Relaxed surfaces of Ba2NiWO6 (Fm-3m)

Miller indices refer to the conventional cell with roughly a = 8.1 Å. A slab's termination, or an adsorbate's site, needn't be the most stable one. Unless it was free, the lattice is the bulk crystal's, which may come from another functional.

A (111) slab (16 Ba, 8 Ni, 48 O and 8 W atoms), relaxed in r2SCAN+U:
80
Lattice="5.7183 0 0 0 9.9044 0 0 0 34.476" pbc="T T F"
Ni 0 6.61 8.461
Ba 0 3.181 9.046
O 1.504 5.727 9.003
O 4.214 5.727 9.003
O 0 8.338 9.045
O 2.859 3.41 9.144
O 1.349 0.771 9.194
O 4.369 0.771 9.194
Ba 2.859 8.395 9.162
W 0 0.051 10.201
W 2.859 4.909 10.171
O 1.475 4.198 11.295
O 4.243 4.198 11.295
O 2.859 6.558 11.27
O 0 1.591 11.365
Ba 2.859 1.638 11.355
O 1.367 9.07 11.353
O 4.351 9.07 11.353
Ba 0 6.632 11.526
Ni 2.859 8.245 12.544
Ni 0 3.31 12.573
Ba 2.859 4.958 13.718
Ba 0 9.901 13.709
O 2.859 0.084 13.784
O 1.497 2.454 13.775
O 4.221 2.454 13.775
O 0 5.024 13.796
O 1.365 7.376 13.81
O 4.354 7.376 13.81
W 2.859 1.657 14.886
W 0 6.597 14.936
O 1.494 0.872 16.003
O 4.224 0.872 16.003
O 2.859 3.231 16.011
O 1.364 5.806 16.033
O 4.354 5.806 16.033
O 0 8.174 16.027
Ba 0 3.291 16.077
Ba 2.859 8.266 16.051
Ni 0 0.01 17.232
Ni 2.859 4.942 17.244
Ba 2.859 1.661 18.399
Ba 0 6.591 18.425
O 2.859 6.682 18.449
O 1.495 9.051 18.443
O 4.223 9.051 18.443
O 0 1.721 18.465
O 1.365 4.081 18.473
O 4.354 4.081 18.473
W 2.859 8.26 19.54
W 0 3.295 19.59
O 1.362 2.498 20.701
O 4.356 2.498 20.701
O 0 4.868 20.692
O 1.494 7.481 20.666
O 4.224 7.481 20.666
O 2.859 9.832 20.68
Ba 2.859 4.955 20.767
Ba 0 9.899 20.758
Ni 2.859 1.643 21.903
Ni 0 6.612 21.932
Ba 2.859 8.224 22.95
Ba 0 3.314 23.121
O 2.859 3.361 23.111
O 1.492 5.786 23.123
O 4.226 5.786 23.123
O 1.384 0.754 23.181
O 4.334 0.754 23.181
O 0 8.299 23.206
W 0 0.044 24.305
W 2.859 4.901 24.275
O 0 1.542 25.332
O 1.51 4.182 25.282
O 4.208 4.182 25.282
Ba 0 6.462 25.314
Ba 2.859 1.771 25.43
O 2.859 6.519 25.431
O 1.355 9.129 25.473
O 4.363 9.129 25.473
Ni 2.859 8.247 26.015

A (111) slab (8 Ba, 4 Ni, 24 O and 4 W atoms), relaxed in r2SCAN+U with the first 20 atoms held:
40
Lattice="5.7183 0 0 -2.8592 4.9522 0 0 0 33.3088" pbc="T T F"
O 0 1.727 12.623
Ba 2.859 1.651 12.569
O -1.364 4.089 12.623
O 1.364 4.089 12.623
W 0 3.301 13.736
O -1.364 2.514 14.85
O 1.364 2.514 14.85
O 0 4.876 14.85
Ba 0 0 14.904
Ni 2.859 1.651 16.071
Ba 0 3.301 17.238
O 1.364 0.787 17.292
O 4.355 0.787 17.292
O 2.859 3.378 17.292
W 0 0 18.405
O 0 1.575 19.519
O -1.495 4.165 19.519
O 1.495 4.165 19.519
Ba 2.859 1.651 19.573
Ni 0 3.301 20.74
Ba 0 0 7.894
O 2.859 0.076 8.017
O 1.496 2.438 8.017
O 4.223 2.438 8.017
W 2.859 1.651 8.908
O 1.477 0.853 10.246
O 4.241 0.853 10.246
O 2.859 3.246 10.246
Ba 0 3.301 10.165
Ni 0 0 11.359
Ba 0 0 21.771
O 2.859 0.057 22.037
O 1.479 2.448 22.037
O 4.239 2.448 22.037
W 2.859 1.651 23.142
Ba 0 3.301 24.185
O 1.524 0.88 24.291
O 4.194 0.88 24.291
O 2.859 3.193 24.291
Ni 0 0 24.843

A (110) slab (16 Ba, 8 Ni, 48 O and 8 W atoms), relaxed in r2SCAN+U:
80
Lattice="9.9044 0 0 -3.3015 9.338 0 0 0 27.105" pbc="T T F"
O 5.761 1.143 8.007
O 7.445 3.526 8.007
O -0.843 5.812 8.007
O 0.843 8.195 8.007
W 4.952 0 9.116
W -1.651 4.669 9.116
O 3.32 1.154 9.289
Ba 8.123 1.26 9.278
Ba 5.083 3.409 9.278
O -0.018 3.515 9.289
O 6.622 5.823 9.289
Ba 1.52 5.929 9.278
Ba -1.52 8.078 9.278
O 3.283 8.184 9.289
Ni 1.651 2.335 9.565
Ni 4.952 7.004 9.565
O 0.755 1.067 10.666
O 5.747 1.124 10.68
O 7.459 3.545 10.68
O 2.547 3.602 10.666
O 4.056 5.736 10.666
O -0.856 5.793 10.68
O 0.856 8.214 10.68
O 5.848 8.271 10.666
W 0 0 12.126
Ba 3.367 1.121 12.084
O 8.336 1.109 12.112
Ni 6.603 2.335 12.119
Ba -0.066 3.548 12.084
O 4.87 3.56 12.112
W 3.301 4.669 12.126
O 1.733 5.778 12.112
Ba 6.669 5.79 12.084
Ni 0 7.004 12.119
O -1.733 8.229 12.112
Ba 3.236 8.217 12.084
O 0.796 1.125 13.421
O 2.506 3.544 13.421
O 4.097 5.794 13.421
O 5.807 8.213 13.421
O 5.748 1.125 13.684
O 7.458 3.544 13.684
O -0.855 5.794 13.684
O 0.855 8.213 13.684
W 4.952 0 14.979
O 3.384 1.109 14.993
Ba 8.319 1.121 15.021
Ni 1.651 2.335 14.986
Ba 4.887 3.548 15.021
O -0.083 3.56 14.993
W -1.651 4.669 14.979
Ba 1.717 5.79 15.021
O 6.685 5.778 14.993
Ni 4.952 7.004 14.986
Ba -1.717 8.217 15.021
O 3.219 8.229 14.993
O 0.794 1.124 16.425
O 5.707 1.067 16.439
O 2.507 3.545 16.425
O 7.499 3.602 16.439
O -0.896 5.736 16.439
O 4.096 5.793 16.424
O 5.809 8.214 16.424
O 0.896 8.271 16.439
Ni 6.603 2.335 17.54
Ni 0 7.004 17.54
O 8.272 1.154 17.816
Ba 3.171 1.26 17.827
Ba 0.131 3.409 17.827
O 4.934 3.515 17.816
O 1.669 5.823 17.816
Ba 6.472 5.929 17.827
Ba 3.432 8.078 17.827
O -1.669 8.184 17.816
W 0 0 17.988
W 3.301 4.669 17.988
O 0.808 1.143 19.098
O 2.493 3.526 19.098
O 4.11 5.812 19.098
O 5.795 8.195 19.098

A (100) slab (12 Ba, 6 Ni, 36 O and 6 W atoms), relaxed in r2SCAN+U:
60
Lattice="5.7183 0 0 0 11.4367 0 0 0 27.9304" pbc="T T F"
O 2.859 2.858 7.988
O 2.859 8.577 7.988
Ba 0 2.858 8.129
Ba 0 8.577 8.129
W 2.859 2.858 9.818
W 2.859 8.577 9.818
O 1.432 1.509 9.877
O 4.286 1.509 9.877
O 1.433 4.208 9.877
O 4.286 4.208 9.877
O 1.432 7.227 9.878
O 4.286 7.227 9.878
O 1.433 9.926 9.877
O 4.286 9.926 9.877
Ni 0 -0.001 10.089
Ni 0 5.717 10.089
O 2.859 2.859 11.804
O 2.859 8.577 11.804
Ba 2.859 -0.001 11.867
Ba 2.859 5.718 11.867
O 0 0 12.045
Ba 0 2.858 11.964
O 0 5.718 12.045
Ba 0 8.577 11.965
W 0 0 13.965
O 1.362 1.359 13.965
O 4.356 1.359 13.965
Ni 2.859 2.859 13.965
O 1.362 4.359 13.965
O 4.356 4.359 13.965
W 0 5.718 13.965
O 1.362 7.078 13.965
O 4.356 7.078 13.965
Ni 2.859 8.578 13.965
O 1.362 10.077 13.965
O 4.356 10.077 13.965
O 0 0 15.885
O 0 5.719 15.885
Ba 0 2.86 15.966
Ba 0 8.578 15.966
Ba 2.859 0.001 16.064
O 2.859 2.86 16.127
Ba 2.859 5.719 16.064
O 2.859 8.578 16.126
Ni 0 0.001 17.842
Ni 0 5.719 17.842
O 1.433 1.511 18.053
O 4.286 1.511 18.053
W 2.859 2.86 18.113
O 1.432 4.209 18.053
O 4.286 4.209 18.053
O 1.433 7.229 18.053
O 4.286 7.229 18.053
W 2.859 8.578 18.112
O 1.432 9.928 18.053
O 4.286 9.928 18.053
Ba 0 2.86 19.802
Ba 0 8.578 19.801
O 2.859 2.86 19.943
O 2.859 8.578 19.942

A (331) slab (12 Ba, 6 Ni, 36 O and 6 W atoms), relaxed in r2SCAN+U with the first 21 atoms held:
60
Lattice="5.7183 0 0 2.8592 12.4628 0 0 0 27.7311" pbc="T T F"
Ni 2.859 0.656 12.01
O 1.495 4.904 12.41
O 4.223 4.904 12.41
O 5.718 11.06 12.495
Ba 2.859 11.151 12.474
W 5.718 9.183 12.938
Ba 2.859 7.215 13.402
O 5.718 7.306 13.38
O 1.364 0.999 13.466
O 4.355 0.999 13.466
Ni 5.718 5.248 13.866
Ba 2.859 3.28 14.329
O 4.355 9.496 14.265
O 7.082 9.496 14.265
O 5.718 3.189 14.351
W 5.718 1.312 14.793
O 2.859 11.898 15.236
O 1.495 5.591 15.321
O 4.223 5.591 15.321
Ba 5.718 11.807 15.257
Ni 2.859 9.839 15.721
O 4.274 12.039 8.038
O 7.163 12.039 8.038
Ba 2.859 1.825 8.701
O 5.718 1.72 8.849
W 2.859 12.373 9.094
Ba 5.718 10.624 9.641
O 1.504 4.309 9.786
O 4.215 4.309 9.786
O 2.859 10.354 9.759
Ni 2.859 8.58 10.445
Ba 5.718 6.328 10.62
O 1.381 0.211 10.655
O 4.337 0.211 10.655
O 2.859 6.574 10.674
W 2.859 4.573 10.963
Ba 5.718 2.56 11.34
O 2.859 2.719 11.524
O 4.38 8.824 11.644
O 7.056 8.824 11.644
Ba 5.718 8.035 16.062
O 1.304 1.651 16.236
O 4.415 1.651 16.236
O 2.859 7.724 16.332
W 2.859 5.864 16.64
Ba 5.718 3.999 16.965
O 2.859 3.935 17.09
O 4.347 10.199 17.167
O 7.09 10.199 17.167
Ni 2.859 1.919 17.296
O 2.859 0.041 18.044
O 1.487 6.102 18.022
O 4.231 6.102 18.022
Ba 2.859 12.329 18.026
W 5.718 10.655 18.635
Ni 5.718 6.84 18.852
O 5.718 8.645 19.024
Ba 2.859 8.739 18.965
O 4.32 10.846 19.74
O 7.117 10.846 19.74
